Relaxed structures from a DFT study of these cases:
- RuO4 adsorbed on a full inhibitor layer of butylamine (bound by BuNH2 → C4H10N* + ½ H2; 5.6 per nm²) on bare TiN(100)
- the reaction RuO4 → RuO3* + O* at a full inhibitor layer of butylamine (bound by BuNH2 → C4H10N* + ½ H2; 5.6 per nm²) on bare TiN(100)
- RuO4 adsorbed on a full inhibitor layer of butylamine (bound by BuNH2 → C4H10N* + ½ H2; 5.6 per nm²), less one molecule per cell, on bare TiN(100)

They can include metastable forms and reference structures, such as a clean host or a free molecule. Learned potentials proposed many of the starting structures, and made any amorphous part.

A slab (C40H100N90O4RuTi80, net moment 1.8 μB), relaxed in r2SCAN+rVV10 with the first 80 atoms held:
315
Lattice="13.3585 0 0 0 13.3585 0 0 0 27.5" pbc="T T F"
N 0 0 6
N 6.679 0 6
Ti 4.676 0.668 6
Ti 11.355 0.668 6
N 2.672 1.336 6
N 9.351 1.336 6
Ti 0.668 2.004 6
Ti 7.347 2.004 6
N 5.343 2.672 6
N 12.023 2.672 6
Ti 3.34 3.34 6
Ti 10.019 3.34 6
N 1.336 4.008 6
N 8.015 4.008 6
Ti 6.011 4.676 6
Ti 12.691 4.676 6
N 4.008 5.343 6
N 10.687 5.343 6
Ti 2.004 6.011 6
Ti 8.683 6.011 6
N 0 6.679 6
N 6.679 6.679 6
Ti 4.676 7.347 6
Ti 11.355 7.347 6
N 2.672 8.015 6
N 9.351 8.015 6
Ti 0.668 8.683 6
Ti 7.347 8.683 6
N 5.343 9.351 6
N 12.023 9.351 6
Ti 3.34 10.019 6
Ti 10.019 10.019 6
N 1.336 10.687 6
N 8.015 10.687 6
Ti 6.011 11.355 6
Ti 12.691 11.355 6
N 4.008 12.023 6
N 10.687 12.023 6
Ti 2.004 12.691 6
Ti 8.683 12.691 6
Ti 0 0 8.112
Ti 6.679 0 8.112
N 4.676 0.668 8.112
N 11.355 0.668 8.112
Ti 2.672 1.336 8.112
Ti 9.351 1.336 8.112
N 0.668 2.004 8.112
N 7.347 2.004 8.112
Ti 5.343 2.672 8.112
Ti 12.023 2.672 8.112
N 3.34 3.34 8.112
N 10.019 3.34 8.112
Ti 1.336 4.008 8.112
Ti 8.015 4.008 8.112
N 6.011 4.676 8.112
N 12.691 4.676 8.112
Ti 4.008 5.343 8.112
Ti 10.687 5.343 8.112
N 2.004 6.011 8.112
N 8.683 6.011 8.112
Ti 0 6.679 8.112
Ti 6.679 6.679 8.112
N 4.676 7.347 8.112
N 11.355 7.347 8.112
Ti 2.672 8.015 8.112
Ti 9.351 8.015 8.112
N 0.668 8.683 8.112
N 7.347 8.683 8.112
Ti 5.343 9.351 8.112
Ti 12.023 9.351 8.112
N 3.34 10.019 8.112
N 10.019 10.019 8.112
Ti 1.336 10.687 8.112
Ti 8.015 10.687 8.112
N 6.011 11.355 8.112
N 12.691 11.355 8.112
Ti 4.008 12.023 8.112
Ti 10.687 12.023 8.112
N 2.004 12.691 8.112
N 8.683 12.691 8.112
N 0.001 0.006 10.242
Ti 4.666 0.681 10.225
Ti 11.359 0.655 10.231
N 9.35 1.324 10.235
Ti 0.671 2.04 10.226
Ti 7.345 1.991 10.228
N 5.337 2.675 10.231
N 12.017 2.665 10.249
Ti 10.002 3.314 10.216
Ti 3.319 3.363 10.228
N 8.014 3.995 10.24
Ti 6.029 4.667 10.218
Ti 12.702 4.673 10.215
N 4.009 5.347 10.246
N 10.677 5.335 10.22
Ti 8.668 5.997 10.201
N 6.669 6.683 10.235
Ti 4.655 7.341 10.225
Ti 11.396 7.378 10.242
Ti 7.329 8.699 10.218
N 12.035 9.341 10.216
N 5.345 9.351 10.245
Ti 3.34 9.976 10.232
N 8.032 10.683 10.244
Ti 6.009 11.371 10.219
N 4.002 12.021 10.229
N 10.692 12.018 10.248
Ti 2.002 12.712 10.222
Ti 8.689 12.684 10.23
N 6.678 13.356 10.245
N 2.667 1.352 10.251
N 1.337 4.028 10.282
Ti 1.996 6.046 10.259
N 0.006 6.68 10.266
N 2.661 8.019 10.251
N 9.347 8.015 10.253
Ti 10.089 10.016 10.267
N 1.333 10.687 10.27
Ti 12.667 11.305 10.269
Ti 0.632 8.68 10.357
Ti 0.007 0.036 12.22
Ti 9.34 1.32 12.218
Ti 5.35 2.657 12.212
N 12.611 4.658 12.221
Ti 10.634 5.303 12.18
Ti 6.689 6.676 12.214
N 11.297 7.196 12.218
Ti 8.013 10.703 12.224
Ti 4.016 12.041 12.201
N 4.656 0.679 12.337
N 11.346 0.653 12.306
N 7.334 1.972 12.323
N 3.347 3.378 12.316
N 6.06 4.662 12.277
N 2.04 6.043 12.271
N 8.677 6.007 12.329
N 4.698 7.325 12.332
N 7.356 8.689 12.347
N 3.365 10.04 12.272
N 10.049 10.021 12.326
N 6.014 11.369 12.305
N 12.753 11.454 12.295
N 2.012 12.711 12.299
N 8.694 12.684 12.319
N 0.659 2.032 12.392
N 9.984 3.311 12.366
Ti 1.337 4.023 12.415
Ti 9.293 7.995 12.365
N 0.661 8.719 12.393
Ti 1.314 10.743 12.405
Ti 2.678 1.359 12.577
Ti 12.007 2.653 12.574
Ti 7.988 4.004 12.609
Ti 4.056 5.315 12.565
Ti 2.744 8.001 12.611
Ti 5.372 9.387 12.566
Ti 10.706 12.028 12.643
Ti 6.672 13.347 12.586
Ti 0.019 6.498 12.807
Ti 11.797 8.932 13.288
N 0.671 4.952 14.208
O 12.756 7.379 14.285
O 2.645 8.131 14.349
N 9.95 8.328 14.284
N 2.658 1.488 14.49
N 11.933 2.674 14.503
N 7.833 4.026 14.527
H 13.149 4.509 14.467
N 4.263 5.116 14.454
N 5.341 9.409 14.478
N 1.656 10.759 14.507
N 10.783 12.048 14.529
N 6.639 13.175 14.486
Ru 0.777 8.937 14.677
H 9.621 9.209 14.672
O 12.326 9.82 14.733
H 2.647 10.646 14.722
H 11.305 11.168 14.699
H 1.75 1.78 14.837
H 10.988 2.838 14.835
H 3.801 4.303 14.85
H 6.877 4.075 14.877
H 4.494 8.983 14.86
H 0.083 12.064 14.857
H 5.991 12.485 14.858
H 1.698 12.776 15.016
H 8.232 0.998 15.072
H 8.883 6.686 15.053
H 7.139 10.269 15.093
H 2.105 6.103 15.209
H 5.808 6.313 15.222
H 10.642 6.587 15.223
H 9.703 4.465 15.34
C 9.784 7.271 15.288
C 1.091 11.892 15.251
H 4.47 2.052 15.406
C 1.404 5.297 15.428
C 7.583 0.221 15.498
C 4.785 5.989 15.487
H 4.181 6.906 15.538
C 6.356 9.597 15.485
H 4.037 0.374 15.624
H 13.135 1.291 15.562
C 3.607 1.387 15.581
C 12.797 2.34 15.62
H 0.352 2.947 15.583
C 8.791 3.914 15.608
H 10.224 0.321 15.716
H 2.01 4.431 15.744
H 6.868 8.645 15.716
C 10.907 12.824 15.74
H 9.104 2.864 15.756
H 8.24 12.738 15.764
H 11.917 13.252 15.806
H 13.339 6.608 16.344
O 0.883 8.726 16.406
H 6.434 1.711 16.537
C 0.528 5.704 16.603
H 5.291 11.128 16.554
C 9.669 7.82 16.707
H 9.093 8.755 16.673
C 6.921 0.756 16.763
H 2.524 2.736 16.839
H 5.456 4.453 16.843
H 13.147 4.923 16.811
H 7.838 5.439 16.765
H 11.596 8.782 16.849
C 5.796 10.178 16.778
C 1.007 11.709 16.759
C 2.948 1.726 16.911
H 11.693 3.592 16.94
C 8.262 4.443 16.935
C 4.795 5.329 16.856
H 11.314 11.098 16.948
H 11.255 1.901 17.043
C 12.11 2.58 16.955
H 2.704 10.43 17.014
H 0.29 10.918 16.993
C 10.692 11.998 17.01
H 6.122 0.064 17.055
H 2.096 1.049 17.053
H 3.788 4.949 17.06
H 9.653 11.649 17.053
H 5.012 9.506 17.15
H 3.08 12.148 17.159
H 0.613 12.644 17.18
H 7.432 3.806 17.262
H 9.068 7.13 17.309
H 11.569 7.131 17.407
C 10.993 8.061 17.411
C 2.338 11.38 17.416
H 7.621 11.066 17.476
H 8.726 1.556 17.601
H 2.173 6.655 17.583
H 10.151 5.127 17.701
C 1.369 5.959 17.848
H 6.227 6.62 17.821
C 7.898 0.911 17.917
H 4.564 7.166 17.935
C 6.844 10.394 17.86
H 4.714 2.321 17.975
C 9.31 4.508 18.038
C 5.198 6.273 17.979
C 3.856 1.659 18.128
H 0.514 3.111 18.052
H 7.345 9.445 18.079
H 8.342 13.292 18.131
H 4.263 0.646 18.227
H 0.085 1.422 18.185
C 13.022 2.432 18.163
H 9.721 3.508 18.208
H 1.848 5.024 18.167
H 12.102 13.047 18.236
H 10.498 0.376 18.258
C 11.04 12.786 18.268
H 0.207 7.542 18.717
C 10.773 8.52 18.843
H 10.125 9.399 18.873
C 2.207 11.264 18.927
H 5.717 11.9 18.94
H 6.833 2.45 19.022
C 0.567 6.552 18.997
C 6.253 10.968 19.14
C 7.278 1.466 19.191
H 13.058 5.931 19.241
H 8.332 6.05 19.215
H 1.504 10.468 19.184
C 8.765 5.056 19.349
C 5.065 5.621 19.348
H 11.71 8.779 19.339
C 3.139 2.046 19.413
H 2.746 3.065 19.351
H 5.636 4.69 19.397
H 10.289 7.737 19.435
H 3.162 11.037 19.404
H 1.83 12.195 19.362
C 12.312 2.724 19.478
H 11.919 3.743 19.489
H 6.488 0.81 19.563
H 2.295 1.38 19.61
H 11.471 2.043 19.634
H 4.02 5.377 19.556
H 5.54 10.27 19.585
H 9.694 11.755 19.625
C 10.743 12.062 19.572
H 11.354 11.165 19.674
H 7.982 4.409 19.75
H 1.172 6.65 19.902
H 7.024 11.178 19.884
H 8.026 1.571 19.981
H 9.55 5.134 20.103
H 5.423 6.273 20.147
H 3.81 2.001 20.273
H 12.99 2.619 20.327
H 10.945 12.704 20.432

A slab (C40H100N90O4RuTi80), relaxed in r2SCAN+rVV10 with the first 80 atoms held:
315
Lattice="13.3585 0 0 0 13.3585 0 0 0 27.5" pbc="T T F"
N 0 0 6
N 6.679 0 6
Ti 4.676 0.668 6
Ti 11.355 0.668 6
N 2.672 1.336 6
N 9.351 1.336 6
Ti 0.668 2.004 6
Ti 7.347 2.004 6
N 5.343 2.672 6
N 12.023 2.672 6
Ti 3.34 3.34 6
Ti 10.019 3.34 6
N 1.336 4.008 6
N 8.015 4.008 6
Ti 6.011 4.676 6
Ti 12.691 4.676 6
N 4.008 5.343 6
N 10.687 5.343 6
Ti 2.004 6.011 6
Ti 8.683 6.011 6
N 0 6.679 6
N 6.679 6.679 6
Ti 4.676 7.347 6
Ti 11.355 7.347 6
N 2.672 8.015 6
N 9.351 8.015 6
Ti 0.668 8.683 6
Ti 7.347 8.683 6
N 5.343 9.351 6
N 12.023 9.351 6
Ti 3.34 10.019 6
Ti 10.019 10.019 6
N 1.336 10.687 6
N 8.015 10.687 6
Ti 6.011 11.355 6
Ti 12.691 11.355 6
N 4.008 12.023 6
N 10.687 12.023 6
Ti 2.004 12.691 6
Ti 8.683 12.691 6
Ti 0 0 8.112
Ti 6.679 0 8.112
N 4.676 0.668 8.112
N 11.355 0.668 8.112
Ti 2.672 1.336 8.112
Ti 9.351 1.336 8.112
N 0.668 2.004 8.112
N 7.347 2.004 8.112
Ti 5.343 2.672 8.112
Ti 12.023 2.672 8.112
N 3.34 3.34 8.112
N 10.019 3.34 8.112
Ti 1.336 4.008 8.112
Ti 8.015 4.008 8.112
N 6.011 4.676 8.112
N 12.691 4.676 8.112
Ti 4.008 5.343 8.112
Ti 10.687 5.343 8.112
N 2.004 6.011 8.112
N 8.683 6.011 8.112
Ti 0 6.679 8.112
Ti 6.679 6.679 8.112
N 4.676 7.347 8.112
N 11.355 7.347 8.112
Ti 2.672 8.015 8.112
Ti 9.351 8.015 8.112
N 0.668 8.683 8.112
N 7.347 8.683 8.112
Ti 5.343 9.351 8.112
Ti 12.023 9.351 8.112
N 3.34 10.019 8.112
N 10.019 10.019 8.112
Ti 1.336 10.687 8.112
Ti 8.015 10.687 8.112
N 6.011 11.355 8.112
N 12.691 11.355 8.112
Ti 4.008 12.023 8.112
Ti 10.687 12.023 8.112
N 2.004 12.691 8.112
N 8.683 12.691 8.112
N 0.004 0.01 10.236
N 6.675 -0.001 10.243
Ti 4.664 0.682 10.221
Ti 11.36 0.656 10.233
N 2.669 1.35 10.246
N 9.353 1.326 10.235
Ti 0.678 2.045 10.213
Ti 7.347 1.992 10.226
N 5.34 2.674 10.229
N 12.018 2.668 10.25
Ti 10.005 3.318 10.22
Ti 3.325 3.36 10.221
N 8.017 3.996 10.239
Ti 6.031 4.668 10.216
Ti 12.698 4.675 10.213
N 4.013 5.345 10.246
N 10.681 5.347 10.232
Ti 2.002 6.042 10.247
Ti 8.673 5.996 10.207
N 6.67 6.684 10.233
Ti 4.655 7.342 10.225
N 9.345 8.02 10.249
Ti 7.321 8.699 10.216
N 12.038 9.344 10.207
N 5.338 9.351 10.24
Ti 3.329 9.973 10.232
N 8.016 10.688 10.235
Ti 5.992 11.375 10.208
N 3.994 12.02 10.231
Ti 2 12.702 10.236
Ti 8.687 12.687 10.226
N 1.339 4.026 10.278
N 0.006 6.678 10.288
Ti 11.4 7.403 10.27
N 2.664 8.015 10.251
Ti 10.084 10.019 10.288
N 1.33 10.678 10.266
Ti 12.67 11.289 10.311
N 10.691 12.017 10.252
Ti 0.646 8.677 10.471
Ti 0.015 0.041 12.212
Ti 9.347 1.319 12.217
Ti 5.355 2.657 12.21
N 12.621 4.656 12.232
Ti 10.619 5.304 12.189
Ti 6.687 6.672 12.211
Ti 7.986 10.716 12.212
Ti 4.003 12.044 12.202
N 4.655 0.679 12.337
N 11.342 0.654 12.296
N 7.335 1.969 12.321
N 3.36 3.369 12.312
N 6.068 4.659 12.273
N 2.058 6.027 12.277
N 8.675 6.004 12.33
N 4.71 7.322 12.329
N 11.294 7.251 12.281
Ti 9.256 8.041 12.313
N 7.33 8.7 12.349
N 3.362 10.039 12.273
N 9.909 10.035 12.302
N 5.992 11.377 12.295
N 12.77 11.524 12.259
N 2.019 12.727 12.295
N 8.692 12.69 12.317
N 0.669 2.031 12.384
N 9.988 3.317 12.371
Ti 1.364 3.996 12.413
N 0.751 8.661 12.419
Ti 1.317 10.681 12.46
Ti 2.686 1.353 12.585
Ti 12.013 2.661 12.57
Ti 7.991 4.004 12.616
Ti 4.061 5.308 12.557
Ti 2.765 7.995 12.62
Ti 5.371 9.394 12.568
Ti 10.699 11.99 12.632
Ti 6.664 13.352 12.58
Ti 0.081 6.415 12.782
Ti 11.569 8.355 13.927
N 0.742 4.865 14.215
N 4.289 5.107 14.444
O 12.806 7.13 14.437
O 2.686 8.134 14.377
N 2.665 1.49 14.498
N 11.935 2.656 14.504
N 7.825 3.987 14.536
H 13.208 4.448 14.476
N 9.632 8.213 14.468
Ru 0.823 8.952 14.529
N 5.308 9.431 14.48
O 12.329 9.836 14.477
N 1.688 10.767 14.522
N 10.785 12.016 14.503
N 6.619 13.141 14.478
H 11.365 11.151 14.592
H 9.288 9.135 14.737
H 1.764 1.809 14.837
H 10.985 2.8 14.831
H 3.839 4.288 14.84
H 4.443 9.006 14.827
H 2.662 10.641 14.797
H 0.105 12.075 14.81
H 5.956 12.451 14.823
H 6.866 4.062 14.872
H 8.237 0.9 15.109
H 1.714 12.769 15.054
H 2.142 6.063 15.21
H 5.833 6.309 15.204
H 8.104 6.966 15.228
H 7.075 10.29 15.183
H 9.721 6.296 15.282
C 1.088 11.889 15.255
H 4.472 2.044 15.434
H 9.697 4.305 15.4
C 1.467 5.236 15.433
C 9.154 7.223 15.431
C 7.562 0.132 15.509
H 13.109 1.224 15.53
C 4.813 5.979 15.476
H 4.207 6.894 15.535
C 6.268 9.625 15.536
H 4.037 0.364 15.628
C 3.606 1.377 15.593
C 12.784 2.275 15.617
H 0.347 2.871 15.604
C 8.756 3.782 15.626
H 9.031 2.717 15.728
H 2.099 4.388 15.742
H 10.199 0.218 15.757
H 6.754 8.672 15.809
H 8.195 12.625 15.76
C 10.887 12.725 15.752
H 11.893 13.153 15.857
O 0.76 8.801 16.283
H 0.072 6.542 16.412
H 5.157 11.167 16.543
H 6.415 1.608 16.569
C 0.601 5.618 16.628
C 6.901 0.649 16.782
H 5.502 4.44 16.819
H 13.211 4.841 16.82
C 4.838 5.311 16.841
H 7.779 5.257 16.83
H 11.279 8.618 16.761
C 5.638 10.212 16.794
C 0.919 11.703 16.754
C 2.941 1.698 16.925
H 2.501 2.702 16.859
C 9.315 7.706 16.863
H 0.183 10.918 16.943
H 11.27 10.946 16.894
H 11.227 1.821 17.023
C 12.093 2.488 16.955
H 11.694 3.508 16.964
C 8.228 4.269 16.972
H 8.813 8.677 16.96
H 9.606 11.5 16.995
C 10.648 11.845 16.981
H 2.101 1.007 17.064
H 3.836 4.924 17.051
H 4.826 9.547 17.114
H 2.57 10.398 17.115
H 0.516 12.645 17.15
H 6.1 13.313 17.061
H 11.303 6.914 17.151
H 7.416 3.606 17.292
C 10.755 7.845 17.336
H 2.968 12.112 17.296
H 8.78 7.024 17.532
C 2.198 11.354 17.496
H 8.699 1.444 17.641
H 2.258 6.53 17.624
H 7.421 11.085 17.617
H 10.096 4.998 17.742
H 6.272 6.599 17.809
C 7.876 0.784 17.94
C 1.447 5.836 17.875
H 4.611 7.144 17.93
C 6.618 10.412 17.941
H 4.688 2.335 17.995
C 5.244 6.25 17.968
C 3.854 1.639 18.137
H 0.499 2.964 18.075
C 9.285 4.336 18.067
H 8.328 13.165 18.132
H 4.298 0.641 18.213
H 0.041 1.279 18.166
C 12.995 2.297 18.165
H 9.737 3.349 18.198
H 1.919 4.894 18.185
H 7.097 9.457 18.181
H 10.466 0.188 18.279
C 10.982 12.583 18.274
H 12.05 12.815 18.281
H 0.282 7.414 18.734
C 10.797 8.193 18.818
C 0.639 6.424 19.02
H 10.127 9.029 19.03
C 1.953 11.236 18.993
H 5.412 11.895 18.967
H 6.783 2.279 19.079
H 11.798 8.474 19.143
C 7.247 1.301 19.226
H 1.232 10.438 19.193
C 5.947 10.967 19.189
C 5.114 5.59 19.333
H 8.265 5.796 19.319
H 13.126 5.803 19.252
C 3.13 1.971 19.435
H 2.7 2.975 19.399
H 5.693 4.664 19.377
C 8.739 4.815 19.406
H 10.469 7.346 19.426
H 1.542 12.166 19.399
C 12.282 2.569 19.482
H 11.907 3.595 19.516
H 4.071 5.335 19.536
H 2.868 11.009 19.543
H 9.573 11.527 19.546
C 10.629 11.817 19.539
H 6.47 0.623 19.584
H 2.314 1.268 19.618
H 11.428 1.899 19.617
H 5.216 10.257 19.583
H 11.222 10.906 19.624
H 7.991 4.124 19.796
H 1.232 6.523 19.932
H 7.993 1.402 20.018
H 6.67 11.178 19.98
H 9.535 4.895 20.149
H 5.464 6.239 20.138
H 3.807 1.93 20.29
H 12.952 2.431 20.333
H 10.814 12.419 20.431

A slab (C40H100N90O4RuTi80, net moment 1.6 μB), relaxed in r2SCAN+rVV10 with the first 80 atoms held:
315
Lattice="13.3585 0 0 0 13.3585 0 0 0 27.5" pbc="T T F"
N 0 0 6
N 6.679 0 6
Ti 4.676 0.668 6
Ti 11.355 0.668 6
N 2.672 1.336 6
N 9.351 1.336 6
Ti 0.668 2.004 6
Ti 7.347 2.004 6
N 5.343 2.672 6
N 12.023 2.672 6
Ti 3.34 3.34 6
Ti 10.019 3.34 6
N 1.336 4.008 6
N 8.015 4.008 6
Ti 6.011 4.676 6
Ti 12.691 4.676 6
N 4.008 5.343 6
N 10.687 5.343 6
Ti 2.004 6.011 6
Ti 8.683 6.011 6
N 0 6.679 6
N 6.679 6.679 6
Ti 4.676 7.347 6
Ti 11.355 7.347 6
N 2.672 8.015 6
N 9.351 8.015 6
Ti 0.668 8.683 6
Ti 7.347 8.683 6
N 5.343 9.351 6
N 12.023 9.351 6
Ti 3.34 10.019 6
Ti 10.019 10.019 6
N 1.336 10.687 6
N 8.015 10.687 6
Ti 6.011 11.355 6
Ti 12.691 11.355 6
N 4.008 12.023 6
N 10.687 12.023 6
Ti 2.004 12.691 6
Ti 8.683 12.691 6
Ti 0 0 8.112
Ti 6.679 0 8.112
N 4.676 0.668 8.112
N 11.355 0.668 8.112
Ti 2.672 1.336 8.112
Ti 9.351 1.336 8.112
N 0.668 2.004 8.112
N 7.347 2.004 8.112
Ti 5.343 2.672 8.112
Ti 12.023 2.672 8.112
N 3.34 3.34 8.112
N 10.019 3.34 8.112
Ti 1.336 4.008 8.112
Ti 8.015 4.008 8.112
N 6.011 4.676 8.112
N 12.691 4.676 8.112
Ti 4.008 5.343 8.112
Ti 10.687 5.343 8.112
N 2.004 6.011 8.112
N 8.683 6.011 8.112
Ti 0 6.679 8.112
Ti 6.679 6.679 8.112
N 4.676 7.347 8.112
N 11.355 7.347 8.112
Ti 2.672 8.015 8.112
Ti 9.351 8.015 8.112
N 0.668 8.683 8.112
N 7.347 8.683 8.112
Ti 5.343 9.351 8.112
Ti 12.023 9.351 8.112
N 3.34 10.019 8.112
N 10.019 10.019 8.112
Ti 1.336 10.687 8.112
Ti 8.015 10.687 8.112
N 6.011 11.355 8.112
N 12.691 11.355 8.112
Ti 4.008 12.023 8.112
Ti 10.687 12.023 8.112
N 2.004 12.691 8.112
N 8.683 12.691 8.112
N 0.003 0.011 10.233
N 6.677 -0.001 10.243
Ti 4.666 0.681 10.222
Ti 11.359 0.658 10.231
N 9.352 1.326 10.235
N 2.669 1.35 10.247
Ti 0.676 2.044 10.214
Ti 7.347 1.992 10.227
N 5.34 2.674 10.228
N 12.018 2.669 10.249
Ti 10.004 3.318 10.22
Ti 3.325 3.359 10.221
N 8.017 3.996 10.239
Ti 6.031 4.668 10.216
Ti 12.698 4.677 10.212
N 4.012 5.345 10.247
N 10.68 5.346 10.231
Ti 2.003 6.045 10.248
Ti 8.671 5.995 10.208
N 6.67 6.683 10.233
Ti 4.657 7.34 10.226
N 2.663 8.016 10.246
N 9.343 8.019 10.248
Ti 7.32 8.698 10.217
N 12.038 9.344 10.207
N 5.339 9.35 10.24
Ti 3.338 9.97 10.232
N 8.018 10.686 10.236
Ti 5.995 11.376 10.207
N 3.996 12.02 10.228
Ti 2.002 12.707 10.224
Ti 8.688 12.687 10.226
N 1.34 4.026 10.277
N 0.006 6.68 10.291
Ti 11.398 7.402 10.269
Ti 10.084 10.016 10.287
N 1.331 10.681 10.272
Ti 12.662 11.293 10.293
N 10.689 12.017 10.254
Ti 0.638 8.674 10.442
Ti 0.007 0.048 12.207
Ti 9.348 1.318 12.217
Ti 5.354 2.657 12.21
N 12.621 4.658 12.23
Ti 10.617 5.304 12.188
Ti 6.688 6.67 12.212
Ti 7.988 10.714 12.213
Ti 4.012 12.038 12.199
N 4.657 0.678 12.337
N 11.344 0.654 12.295
N 7.336 1.969 12.32
N 3.359 3.367 12.313
N 6.067 4.659 12.274
N 2.055 6.031 12.277
N 8.674 6.002 12.331
N 11.294 7.247 12.281
N 4.707 7.322 12.327
Ti 9.255 8.038 12.311
N 3.366 10.04 12.272
N 9.916 10.03 12.306
N 5.994 11.376 12.295
N 12.778 11.514 12.261
N 2.015 12.713 12.298
N 8.694 12.688 12.317
N 0.667 2.03 12.385
N 9.987 3.317 12.371
Ti 1.365 3.991 12.409
N 0.773 8.677 12.401
N 7.33 8.699 12.352
Ti 1.308 10.734 12.408
Ti 2.687 1.349 12.576
Ti 12.012 2.662 12.566
Ti 7.99 4.003 12.616
Ti 4.059 5.312 12.554
Ti 2.756 8.003 12.633
Ti 5.373 9.391 12.565
Ti 10.696 11.99 12.628
Ti 6.665 13.353 12.579
Ti 0.084 6.412 12.781
Ti 11.561 8.364 13.919
N 0.737 4.863 14.212
N 4.285 5.11 14.442
O 12.809 7.141 14.436
O 2.653 8.13 14.382
N 2.66 1.478 14.491
N 11.931 2.657 14.502
N 7.824 3.984 14.537
H 13.204 4.44 14.469
N 9.632 8.206 14.469
N 5.305 9.431 14.48
O 12.31 9.833 14.533
N 1.644 10.734 14.504
N 10.784 12.019 14.498
N 6.62 13.142 14.478
Ru 0.775 8.918 14.62
H 11.359 11.152 14.589
H 9.284 9.126 14.74
H 2.629 10.611 14.742
H 1.758 1.796 14.83
H 10.982 2.806 14.828
H 3.843 4.286 14.835
H 4.443 9.009 14.835
H 0.092 12.078 14.807
H 5.953 12.456 14.824
H 6.865 4.059 14.872
H 1.717 12.742 15.031
H 8.242 0.896 15.109
H 2.135 6.052 15.223
H 5.828 6.31 15.206
H 8.109 6.952 15.226
H 7.076 10.289 15.174
C 1.078 11.874 15.239
H 9.727 6.287 15.279
H 4.467 2.027 15.429
H 9.695 4.299 15.403
C 1.46 5.221 15.435
C 9.158 7.212 15.43
C 7.564 0.131 15.509
H 13.1 1.216 15.52
C 4.808 5.979 15.476
H 4.202 6.895 15.537
C 6.272 9.623 15.531
H 4.03 0.347 15.619
C 3.6 1.362 15.587
C 12.778 2.267 15.614
H 0.342 2.862 15.606
C 8.753 3.778 15.628
H 9.026 2.712 15.73
H 2.094 4.371 15.734
H 10.199 0.216 15.758
H 6.761 8.67 15.799
H 8.193 12.622 15.762
C 10.885 12.722 15.75
H 11.892 13.148 15.86
H 0.05 6.503 16.426
O 0.751 8.74 16.365
H 5.167 11.164 16.546
H 6.422 1.613 16.566
C 0.59 5.582 16.632
C 0.925 11.689 16.741
C 6.903 0.652 16.78
H 5.497 4.438 16.816
H 13.206 4.798 16.813
C 4.832 5.309 16.84
H 7.776 5.253 16.831
H 11.277 8.61 16.765
C 5.651 10.21 16.794
C 2.935 1.681 16.919
H 2.501 2.687 16.856
C 9.317 7.693 16.863
H 0.183 10.912 16.94
H 11.262 10.936 16.883
H 11.218 1.805 17.015
C 12.085 2.472 16.952
H 11.686 3.491 16.968
C 8.224 4.265 16.974
H 3.83 4.92 17.047
H 8.815 8.664 16.961
H 9.6 11.494 16.985
C 10.643 11.836 16.975
H 2.091 0.994 17.055
H 11.307 6.903 17.144
H 4.842 9.543 17.12
H 2.587 10.384 17.072
H 0.531 12.632 17.142
H 6.098 13.32 17.058
H 7.411 3.604 17.293
C 10.757 7.832 17.336
H 2.978 12.095 17.265
H 8.782 7.01 17.53
C 2.212 11.333 17.466
H 8.702 1.439 17.645
H 2.235 6.496 17.648
H 7.438 11.085 17.603
H 10.094 4.991 17.745
H 6.264 6.595 17.813
C 7.875 0.783 17.941
C 1.432 5.788 17.884
H 4.602 7.139 17.932
C 6.638 10.412 17.934
H 4.687 2.3 17.991
C 5.236 6.245 17.969
C 3.847 1.613 18.132
H 0.489 2.939 18.08
C 9.28 4.331 18.07
H 8.322 13.162 18.135
H 4.281 0.61 18.208
H 0.03 1.253 18.157
C 12.984 2.271 18.162
H 9.731 3.343 18.201
H 1.915 4.845 18.172
H 7.12 9.457 18.171
H 10.465 0.172 18.281
C 10.977 12.566 18.271
H 12.047 12.794 18.281
H 0.25 7.332 18.786
C 10.802 8.17 18.82
C 0.618 6.338 19.044
H 10.124 8.997 19.042
C 1.984 11.199 18.965
H 5.435 11.892 18.967
H 6.784 2.283 19.075
H 11.802 8.459 19.143
C 7.244 1.303 19.225
H 1.262 10.402 19.164
C 5.976 10.967 19.186
C 5.105 5.581 19.333
H 13.111 5.703 19.259
H 8.264 5.794 19.32
C 3.125 1.951 19.429
H 2.708 2.961 19.395
H 5.684 4.655 19.375
C 8.735 4.811 19.407
H 10.486 7.315 19.424
H 1.582 12.126 19.386
C 12.27 2.533 19.481
H 11.892 3.558 19.522
H 4.062 5.326 19.535
H 2.904 10.961 19.501
H 9.563 11.508 19.535
C 10.62 11.794 19.532
H 6.463 0.628 19.58
H 2.298 1.259 19.61
H 11.417 1.862 19.611
H 5.253 10.255 19.589
H 11.21 10.881 19.613
H 7.983 4.123 19.797
H 7.988 1.402 20.019
H 1.21 6.418 19.958
H 6.706 11.184 19.97
H 5.455 6.229 20.139
H 9.53 4.889 20.152
H 3.799 1.899 20.286
H 12.939 2.392 20.331
H 10.806 12.391 20.427
